Relaxed structures: Fm-3m CaF2(110) on Cmce LaOS(201)

5 cells of CaF2(110) on 2 of LaOS(201), with [1-1-1] along [1-1-2]; the film is strained by +3.6% and −2.6% in the plane and +0.3% along its normal. The learned potential PET-MAD placed the film on the substrate, for up to three pairs of terminations. DFT then relaxed up to 6 Å on each side of the interface, with the rest of the substrate held and the rest of the film rigid, and the same atoms of each slab alone.

The interface (50 Ca, 100 F, 36 La, 36 O and 36 S atoms), relaxed in r2SCAN+rVV10:
258
Lattice="2.9637 8.8638 0 -11.8549 0 0 0 0 53.76" pbc="T T F"
S -7.188 0.843 7.268
S -1.26 0.843 7.268
O -10.08 4.88 7.365
O -4.152 4.88 7.365
La -5.636 3.347 7.765
La 0.291 3.347 7.765
S -5.787 0.544 8.793
S 0.141 0.544 8.793
La -8.98 5.381 9.15
La -3.052 5.381 9.15
O -7.289 3.624 9.388
O -1.362 3.624 9.388
O -10.223 3.463 9.653
O -4.295 3.463 9.653
La -8.66 1.593 9.818
La -2.733 1.593 9.818
S -5.142 7.49 10.03
S 0.786 7.49 10.03
S -6.684 6.521 11.103
S -0.757 6.521 11.103
La -5.834 3.405 11.429
La 0.094 3.405 11.429
O -10.276 1.47 11.66
O -4.348 1.47 11.66
O -7.33 1.611 11.748
O -1.403 1.611 11.748
La -8.883 8.54 12.016
La -2.956 8.54 12.016
S -9.628 5.52 12.232
S -3.7 5.52 12.232
S -8.152 4.492 13.342
S -2.224 4.492 13.342
La -8.891 1.43 13.576
La -2.964 1.43 13.576
O -7.442 8.43 13.892
O -4.478 8.43 13.892
O -1.514 8.43 13.892
O 1.449 8.43 13.892
La -5.928 6.566 14.208
La 0 6.566 14.208
S -5.188 3.503 14.443
S 0.739 3.503 14.443
S -6.667 2.513 15.545
S -0.739 2.513 15.545
La -8.891 8.315 15.779
La -2.964 8.315 15.779
O -7.377 6.451 16.095
O -4.413 6.451 16.095
O -1.45 6.451 16.095
O 1.514 6.451 16.095
La -8.891 4.587 16.412
La -2.964 4.587 16.412
S -9.631 1.524 16.646
S -3.703 1.524 16.646
S -8.152 0.535 17.748
S -2.224 0.535 17.748
La -5.928 6.336 17.983
La 0 6.336 17.983
O -7.442 4.472 18.299
O -4.478 4.472 18.299
O -1.514 4.472 18.299
O 1.449 4.472 18.299
La -5.928 2.608 18.615
La 0 2.608 18.615
S -8.152 8.409 18.849
S -2.224 8.409 18.849
S -3.703 7.42 19.951
S 2.224 7.42 19.951
La -8.891 4.357 20.186
La -2.964 4.357 20.186
O -10.341 2.494 20.502
O -7.377 2.494 20.502
O -4.413 2.494 20.502
O -1.45 2.494 20.502
La -8.891 0.629 20.818
La -2.964 0.629 20.818
S -6.667 6.431 21.052
S -0.739 6.431 21.052
S -5.191 5.422 22.159
S 0.738 5.453 22.181
La -5.917 2.39 22.411
La 0.015 2.39 22.416
O -10.412 0.506 22.698
O -7.451 0.519 22.678
O -4.461 0.544 22.68
O -1.497 0.496 22.736
La -8.899 7.455 23.027
La -2.999 7.522 22.965
S -2.175 4.466 23.221
S -8.211 4.392 23.317
S -3.562 3.446 24.424
La -8.922 0.402 24.531
S -9.734 3.522 24.502
La -2.947 0.414 24.556
O -1.518 7.447 24.72
O -7.363 7.303 24.808
O 1.471 7.273 25.044
O -4.446 7.422 24.969
La -5.864 5.441 25.24
La -0.209 5.612 25.252
S -6.638 2.304 25.553
S -0.646 2.214 25.909
S -4.948 1.507 26.509
S -10.858 1.091 26.642
La -8.715 7.112 26.764
La -2.946 7.579 26.786
O -7.127 5.647 27.061
O -0.993 6.56 27.169
F -4.299 5.615 27.28
F 1.65 6.015 28.598
F -5.015 8.004 28.712
Ca -5.87 5.785 28.918
F -7.725 7.315 29.138
F -2.267 8.52 29.098
F -2.61 0.587 29.159
Ca -4.455 1.859 29.199
F -8.966 2.65 29.223
Ca 0.961 3.857 29.231
Ca -0.276 7.226 29.179
Ca -9.754 0.544 29.272
F 0.233 1.79 29.395
F -5.856 3.569 29.375
F -0.893 5.061 29.442
F -4.212 6.035 30.791
F -3.12 2.674 30.893
Ca -7.561 3.06 30.947
Ca -1.182 1.215 30.983
F -9.627 4.47 31.027
F -6.942 5.332 31.009
F 1.12 7.766 31.03
Ca -3.524 8.245 31.019
F -8.343 0.751 31.054
F -5.715 1.549 31.07
Ca -8.798 6.624 31.111
Ca -2.224 4.792 31.183
F -1.57 7.011 31.154
F -8.08 8.82 31.187
F -0.417 3.389 31.294
F -2.457 0.831 32.914
F -8.907 2.606 32.922
F -6.288 3.466 32.928
Ca -5.567 5.664 32.947
F -4.781 7.831 32.937
Ca -9.695 0.381 33.006
Ca -4.39 2.122 32.971
Ca 0.985 3.891 33.011
F -3.626 4.362 32.978
F -0.947 5.262 33.047
F 1.739 6.141 33.022
F -7.459 7.002 33.01
Ca -0.21 7.458 33.005
F -2.159 8.774 33.014
F 0.252 1.667 33.072
F -8.369 0.802 34.905
Ca -1.096 1.25 34.905
F -5.677 1.698 34.905
F -3.034 2.575 34.905
Ca -7.616 3.022 34.905
F -0.343 3.47 34.905
F -9.554 4.347 34.905
Ca -2.282 4.795 34.905
F -6.863 5.243 34.905
F -4.22 6.12 34.905
Ca -8.802 6.568 34.905
F -1.528 7.016 34.905
F 1.115 7.893 34.905
Ca -3.467 8.341 34.905
F -8.048 8.789 34.905
Ca -9.691 0.363 36.829
F -2.417 0.811 36.83
F 0.226 1.688 36.829
Ca -4.356 2.136 36.829
F -8.938 2.584 36.83
F -6.294 3.461 36.829
Ca 0.978 3.909 36.829
F -3.603 4.357 36.83
F -0.96 5.234 36.829
Ca -5.542 5.682 36.829
F 1.732 6.13 36.83
F -7.48 7.006 36.829
Ca -0.207 7.454 36.829
F -4.788 7.902 36.83
F -2.145 8.779 36.829
F -8.369 0.802 38.754
Ca -1.096 1.25 38.754
F -5.677 1.698 38.754
F -3.034 2.575 38.754
Ca -7.616 3.022 38.754
F -0.343 3.47 38.754
F -9.554 4.347 38.754
Ca -2.282 4.795 38.754
F -6.863 5.243 38.754
F -4.22 6.12 38.754
Ca -8.802 6.568 38.754
F -1.528 7.016 38.754
F 1.115 7.893 38.754
Ca -3.467 8.341 38.754
F -8.048 8.789 38.754
Ca -9.691 0.363 40.678
F -2.417 0.811 40.678
F 0.226 1.688 40.678
Ca -4.356 2.136 40.678
F -8.938 2.584 40.678
F -6.294 3.461 40.678
Ca 0.978 3.909 40.678
F -3.603 4.357 40.678
F -0.96 5.234 40.678
Ca -5.542 5.682 40.678
F 1.732 6.13 40.678
F -7.48 7.006 40.678
Ca -0.207 7.454 40.678
F -4.788 7.902 40.678
F -2.145 8.779 40.678
F -8.368 0.801 42.611
Ca -1.097 1.25 42.574
F -5.675 1.698 42.611
F -3.033 2.574 42.611
Ca -7.617 3.022 42.574
F -0.341 3.471 42.611
F -9.553 4.346 42.611
Ca -2.282 4.795 42.574
F -6.861 5.244 42.611
F -4.218 6.119 42.611
Ca -8.803 6.568 42.574
F -1.526 7.017 42.611
F 1.116 7.892 42.611
Ca -3.468 8.341 42.574
F -8.046 8.79 42.611
F -2.431 0.804 44.499
F 0.232 1.688 44.498
F -8.951 2.577 44.499
F -6.288 3.461 44.498
F -3.617 4.35 44.499
F -0.954 5.234 44.498
F 1.718 6.123 44.499
F -7.474 7.006 44.498
F -4.802 7.896 44.499
F -2.139 8.779 44.498
Ca -9.694 0.36 44.617
Ca -4.359 2.133 44.617
Ca 0.975 3.906 44.617
Ca -5.545 5.678 44.617
Ca -0.21 7.451 44.617
Ca -1.099 1.246 46.264
Ca -7.619 3.019 46.264
Ca -2.285 4.792 46.264
Ca -8.805 6.564 46.264
Ca -3.47 8.337 46.264
F -8.279 0.827 46.472
F -5.77 1.667 46.466
F -2.945 2.6 46.472
F -0.435 3.439 46.466
F -9.465 4.372 46.472
F -6.955 5.212 46.466
F -4.13 6.145 46.472
F -1.621 6.985 46.466
F 1.205 7.918 46.472
F -8.141 8.758 46.466

The strained slab of Fm-3m CaF2(110) alone (50 Ca and 100 F atoms), relaxed in r2SCAN+rVV10:
150
Lattice="2.9637 8.8638 0 -11.8549 0 0 0 0 30.72" pbc="T T F"
F -2.49 0.802 6.705
F 0.325 1.734 6.704
F -9.01 2.574 6.705
F -6.195 3.507 6.704
F -3.675 4.347 6.704
F -0.86 5.279 6.704
F 1.659 6.12 6.705
F -7.381 7.052 6.704
F -4.86 7.893 6.705
F -2.046 8.825 6.704
Ca -9.677 0.381 6.892
Ca -4.343 2.154 6.892
Ca 0.992 3.926 6.892
Ca -5.528 5.699 6.892
Ca -0.194 7.472 6.892
Ca -1.083 1.268 8.547
Ca -7.603 3.04 8.546
Ca -2.269 4.813 8.547
Ca -8.789 6.586 8.547
Ca -3.454 8.359 8.547
F -8.345 0.824 8.661
F -5.676 1.712 8.661
F -3.011 2.596 8.661
F -0.341 3.485 8.661
F -9.531 4.369 8.661
F -6.861 5.257 8.66
F -4.196 6.141 8.661
F -1.526 7.03 8.661
F 1.139 7.915 8.661
F -8.046 8.803 8.661
F -2.406 0.83 10.549
F 0.239 1.707 10.549
F -8.927 2.603 10.549
F -6.281 3.48 10.549
F -3.592 4.375 10.549
F -0.946 5.253 10.549
F 1.743 6.148 10.549
F -7.466 7.025 10.549
F -4.777 7.921 10.549
F -2.132 8.798 10.549
Ca -9.678 0.382 10.586
Ca -4.344 2.155 10.586
Ca 0.991 3.928 10.586
Ca -5.529 5.7 10.586
Ca -0.194 7.473 10.586
F -8.357 0.821 12.475
Ca -1.084 1.269 12.475
F -5.665 1.717 12.476
F -3.022 2.594 12.475
Ca -7.604 3.042 12.475
F -0.331 3.49 12.476
F -9.542 4.367 12.475
Ca -2.269 4.815 12.475
F -6.851 5.263 12.476
F -4.208 6.139 12.475
Ca -8.79 6.587 12.475
F -1.516 7.035 12.476
F 1.127 7.912 12.475
Ca -3.455 8.36 12.475
F -8.036 8.808 12.476
Ca -9.679 0.383 14.399
F -2.405 0.831 14.4
F 0.238 1.708 14.399
Ca -4.344 2.155 14.399
F -8.925 2.603 14.4
F -6.282 3.48 14.399
Ca 0.991 3.928 14.399
F -3.591 4.376 14.4
F -0.947 5.253 14.399
Ca -5.53 5.701 14.399
F 1.744 6.149 14.4
F -7.468 7.026 14.399
Ca -0.195 7.474 14.399
F -4.776 7.922 14.4
F -2.133 8.799 14.399
F -8.357 0.821 16.323
Ca -1.084 1.269 16.324
F -5.665 1.717 16.324
F -3.022 2.594 16.323
Ca -7.604 3.042 16.324
F -0.331 3.49 16.324
F -9.542 4.367 16.323
Ca -2.269 4.815 16.324
F -6.851 5.263 16.324
F -4.208 6.139 16.323
Ca -8.79 6.587 16.324
F -1.516 7.035 16.324
F 1.127 7.912 16.323
Ca -3.455 8.36 16.324
F -8.036 8.808 16.324
Ca -9.679 0.383 18.248
F -2.405 0.831 18.248
F 0.238 1.708 18.248
Ca -4.344 2.155 18.248
F -8.925 2.603 18.248
F -6.282 3.48 18.248
Ca 0.991 3.928 18.248
F -3.591 4.376 18.248
F -0.947 5.253 18.248
Ca -5.53 5.701 18.248
F 1.744 6.149 18.248
F -7.468 7.026 18.248
Ca -0.195 7.474 18.248
F -4.776 7.922 18.248
F -2.133 8.799 18.248
Ca -1.085 1.269 20.144
Ca -7.605 3.042 20.144
Ca -2.27 4.814 20.144
Ca -8.79 6.587 20.144
Ca -3.456 8.36 20.144
F -8.355 0.82 20.18
F -5.663 1.718 20.181
F -3.021 2.593 20.18
F -0.328 3.491 20.181
F -9.541 4.366 20.18
F -6.849 5.263 20.181
F -4.206 6.139 20.18
F -1.514 7.036 20.181
F 1.129 7.911 20.18
F -8.034 8.809 20.181
F -2.419 0.824 22.069
F 0.244 1.708 22.068
F -8.939 2.597 22.069
F -6.276 3.48 22.068
F -3.605 4.369 22.069
F -0.942 5.253 22.068
F 1.73 6.142 22.069
F -7.462 7.026 22.068
F -4.79 7.915 22.069
F -2.127 8.799 22.068
Ca -9.682 0.379 22.187
Ca -4.347 2.152 22.187
Ca 0.987 3.925 22.187
Ca -5.533 5.698 22.187
Ca -0.198 7.471 22.187
Ca -1.087 1.266 23.834
Ca -7.607 3.038 23.834
Ca -2.273 4.811 23.834
Ca -8.793 6.584 23.834
Ca -3.458 8.357 23.834
F -8.267 0.846 24.042
F -5.758 1.686 24.036
F -2.932 2.619 24.042
F -0.423 3.459 24.036
F -9.453 4.392 24.042
F -6.943 5.231 24.036
F -4.118 6.165 24.042
F -1.609 7.004 24.036
F 1.217 7.937 24.042
F -8.129 8.777 24.036
